Relaxed crystal structures

ZrOSe (P4/nmm), relaxed in r2SCAN+D4:
{"group": "P4/nmm", "origin": 2, "cell": {"a": 3.666, "c": 6.655}, "sites": [["Zr", "2c", 0.25, 0.25, 0.1842], ["Se", "2c", 0.25, 0.25, 0.6306], ["O", "2a", 0.75, 0.25, 0]]}

Zr2TiSe6 (P-3m1), relaxed in r2SCAN+D4:
{"group": "P-3m1", "cell": {"a": 3.724, "c": 18.609}, "sites": [["Ti", "1a", 0, 0, 0], ["Zr", "2c", 0, 0, 0.3303], ["Se", "2d", "1/3", "2/3", 0.0777], ["Se", "2d", "2/3", "1/3", 0.2445], ["Se", "2d", "1/3", "2/3", 0.4161]]}

Zr2TiSe2S4 (P-3m1), relaxed in r2SCAN+D4:
{"group": "P-3m1", "cell": {"a": 3.642, "c": 18.002}, "sites": [["Ti", "1a", 0, 0, 0], ["Zr", "2c", 0, 0, 0.3345], ["Se", "2d", "1/3", "2/3", 0.0822], ["S", "2d", "2/3", "1/3", 0.2536], ["S", "2d", "1/3", "2/3", 0.4154]]}

Zr2TiSe2S4 (P-3m1), relaxed in r2SCAN+rVV10:
{"group": "P-3m1", "cell": {"a": 3.637, "c": 17.796}, "sites": [["Ti", "1a", 0, 0, 0], ["Zr", "2c", 0, 0, 0.3346], ["Se", "2d", "1/3", "2/3", 0.0833], ["S", "2d", "2/3", "1/3", 0.2525], ["S", "2d", "1/3", "2/3", 0.4166]]}
